Relaxed structures: P-3m1 SrMg2Bi2(10-11) on Fm-3m AgCl(110)

2 cells of SrMg2Bi2(10-11) on 4 of AgCl(110), with [1-210] along [1-1-1]; the film is strained by +4.4% and −4.5% in the plane and +0.4% along its normal. The learned potential PET-MAD placed the film on the substrate, for up to three pairs of terminations. DFT then relaxed up to 6 Å on each side of the interface, with the rest of the substrate held and the rest of the film rigid, and the same atoms of each slab alone.

The interface (48 Ag, 24 Bi, 48 Cl, 24 Mg and 12 Sr atoms), relaxed in r2SCAN+rVV10:
156
Lattice="7.7811 5.5021 0 -7.7811 5.5021 0 0 0 57.6" pbc="T T F"
Cl -5.828 5.523 6.905
Cl -1.937 5.523 6.905
Cl 1.954 5.523 6.905
Cl 5.844 5.523 6.905
Ag -1.95 2.767 7.228
Ag 1.941 2.767 7.228
Ag -1.95 8.269 7.228
Ag 1.941 8.269 7.228
Ag 0.01 0.017 8.796
Ag -3.881 5.519 8.796
Ag 0.01 5.519 8.796
Ag 3.901 5.519 8.796
Cl -3.894 2.769 9.027
Cl -0.003 2.769 9.027
Cl 3.887 2.77 9.027
Cl -0.003 8.272 9.027
Cl -5.828 5.508 10.88
Cl -1.937 5.508 10.88
Cl 1.954 5.508 10.88
Cl 5.844 5.508 10.88
Ag -1.95 2.75 10.97
Ag 1.94 2.75 10.97
Ag -1.95 8.252 10.97
Ag 1.94 8.252 10.97
Ag 0 0 12.869
Cl -3.891 2.751 12.869
Cl 0 2.751 12.869
Cl 3.891 2.751 12.869
Ag -3.891 5.502 12.869
Ag 0 5.502 12.869
Ag 3.891 5.502 12.869
Cl 0 8.253 12.869
Ag -1.945 2.751 14.814
Ag 1.945 2.751 14.814
Cl -5.836 5.502 14.814
Cl -1.945 5.502 14.814
Cl 1.945 5.502 14.814
Cl 5.836 5.502 14.814
Ag -1.945 8.253 14.814
Ag 1.945 8.253 14.814
Ag 0 0 16.76
Cl -3.891 2.751 16.76
Cl 0 2.751 16.76
Cl 3.891 2.751 16.76
Ag -3.891 5.502 16.76
Ag 0 5.502 16.76
Ag 3.891 5.502 16.76
Cl 0 8.253 16.76
Ag -1.945 2.751 18.705
Ag 1.945 2.751 18.705
Cl -5.836 5.502 18.705
Cl -1.945 5.502 18.705
Cl 1.945 5.502 18.705
Cl 5.836 5.502 18.705
Ag -1.945 8.253 18.705
Ag 1.945 8.253 18.705
Ag 0 0 20.65
Cl -3.891 2.751 20.65
Cl 0 2.751 20.65
Cl 3.891 2.751 20.65
Ag -3.891 5.502 20.65
Ag 0 5.502 20.65
Ag 3.891 5.502 20.65
Cl 0 8.253 20.65
Ag -1.945 2.751 22.596
Ag 1.945 2.751 22.596
Cl -5.836 5.502 22.596
Cl -1.945 5.502 22.596
Cl 1.945 5.502 22.596
Cl 5.836 5.502 22.596
Ag -1.945 8.253 22.596
Ag 1.945 8.253 22.596
Ag 3.843 5.396 24.449
Cl -3.842 2.803 24.506
Cl -3.859 8.069 24.509
Cl -0.085 8.142 24.507
Cl -0.018 2.793 24.562
Ag -7.713 5.481 24.564
Ag -0.188 5.471 24.679
Ag -3.317 5.468 24.987
Cl 5.736 5.22 26.301
Ag 1.907 8.237 26.268
Ag -2.069 2.548 26.429
Ag 2.002 2.745 26.423
Cl -5.668 5.455 26.351
Cl 1.936 5.485 26.403
Ag -1.978 7.861 26.501
Cl -1.645 5.17 27.258
Cl -0.063 2.047 28.141
Cl 0.091 8.138 28.246
Cl -3.938 7.954 28.34
Cl 3.639 8.384 28.361
Ag 1.002 4.638 28.599
Ag 5.21 5.931 28.645
Ag -6.062 5.264 28.889
Sr -2.502 4.703 30.029
Ag -0.793 9.804 30.123
Mg 4.085 3.88 30.291
Sr 1.743 7.409 30.542
Mg 0.201 1.71 30.568
Bi 1.306 4.227 31.308
Bi 5.184 6.825 31.268
Bi -5.847 5.025 31.658
Bi -1.871 7.575 31.785
Mg -4.726 7.584 32.596
Mg -0.99 10.22 32.734
Mg 0.782 4.35 34.171
Mg 4.691 7.012 34.185
Bi -2.05 4.07 34.819
Bi 1.864 6.864 34.863
Sr -5.506 4.574 35.199
Sr -1.618 7.31 35.193
Bi 2.596 2.339 35.492
Bi 6.486 5.09 35.492
Mg -0.286 2.153 36.289
Mg 3.604 4.904 36.289
Mg -2.333 4.395 37.794
Mg 1.558 7.146 37.794
Bi -5.214 4.207 38.591
Bi -1.324 6.958 38.591
Sr -4.856 7.45 38.888
Sr -0.965 10.201 38.888
Bi -0.603 2.442 39.187
Bi 3.287 5.193 39.187
Mg 0.405 5.006 39.984
Mg 4.295 7.757 39.984
Mg -5.532 4.498 41.489
Mg -1.641 7.249 41.489
Bi -4.523 7.061 42.286
Bi -0.632 9.812 42.286
Sr -0.274 2.05 42.584
Sr 3.616 4.801 42.584
Bi 0.088 5.295 42.882
Bi 3.978 8.046 42.882
Mg -2.794 5.108 43.679
Mg 1.096 7.859 43.679
Mg -4.841 7.351 45.185
Mg -0.95 10.102 45.185
Bi 0.059 1.661 45.981
Bi 3.949 4.412 45.981
Sr 0.417 4.903 46.279
Sr 4.308 7.654 46.279
Bi -3.108 5.439 46.587
Bi 0.783 8.19 46.587
Mg -5.997 5.261 47.455
Mg -2.107 8.012 47.455
Mg -0.274 2.062 48.861
Mg 3.616 4.813 48.861
Bi 0.772 4.562 49.758
Bi 4.663 7.313 49.758
Sr -2.731 5.014 49.916
Sr 1.16 7.765 49.916
Bi -6.3 5.497 50.39
Bi -2.409 8.248 50.39
Mg 2.51 2.564 50.696
Mg 6.401 5.315 50.696

The strained slab of P-3m1 SrMg2Bi2(10-11) alone (24 Bi, 24 Mg and 12 Sr atoms), relaxed in r2SCAN+rVV10:
60
Lattice="7.7811 5.5021 0 -7.7811 5.5021 0 0 0 33.6" pbc="T T F"
Mg 0.121 1.418 6.84
Mg 4.012 4.169 6.841
Bi 1.15 3.982 7.148
Bi 5.041 6.734 7.147
Sr -2.412 4.451 7.659
Bi -5.91 4.907 7.747
Sr 1.477 7.202 7.659
Bi -2.019 7.658 7.748
Mg -4.86 7.409 8.69
Mg -0.969 10.161 8.691
Mg 0.852 4.212 10.102
Mg 4.742 6.963 10.102
Bi -2.031 4.029 10.958
Bi 1.86 6.78 10.958
Sr -5.588 4.552 11.231
Sr -1.699 7.303 11.231
Bi 2.594 2.301 11.564
Bi 6.485 5.052 11.564
Mg -0.288 2.115 12.36
Mg 3.603 4.866 12.36
Mg -2.334 4.357 13.866
Mg 1.556 7.108 13.866
Bi -5.216 4.169 14.662
Bi -1.325 6.92 14.662
Sr -4.857 7.412 14.96
Sr -0.967 10.163 14.96
Bi -0.605 2.404 15.259
Bi 3.285 5.155 15.259
Mg 0.403 4.968 16.055
Mg 4.294 7.719 16.055
Mg -5.534 4.46 17.561
Mg -1.643 7.211 17.561
Bi -4.525 7.023 18.358
Bi -0.634 9.774 18.358
Sr -0.276 2.012 18.655
Sr 3.615 4.763 18.655
Bi 0.086 5.257 18.954
Bi 3.977 8.008 18.954
Mg -2.796 5.07 19.751
Mg 1.095 7.822 19.751
Mg -4.842 7.313 21.256
Mg -0.952 10.064 21.256
Bi 0.057 1.623 22.053
Bi 3.948 4.374 22.053
Sr 0.416 4.865 22.35
Sr 4.306 7.616 22.35
Bi -3.109 5.401 22.659
Bi 0.781 8.152 22.659
Mg -5.999 5.223 23.526
Mg -2.108 7.974 23.526
Mg -0.276 2.024 24.932
Mg 3.615 4.775 24.932
Bi 0.771 4.524 25.83
Bi 4.661 7.275 25.83
Sr -2.732 4.976 25.987
Sr 1.158 7.727 25.987
Bi -6.302 5.458 26.462
Bi -2.411 8.21 26.462
Mg 2.509 2.526 26.767
Mg 6.399 5.277 26.767
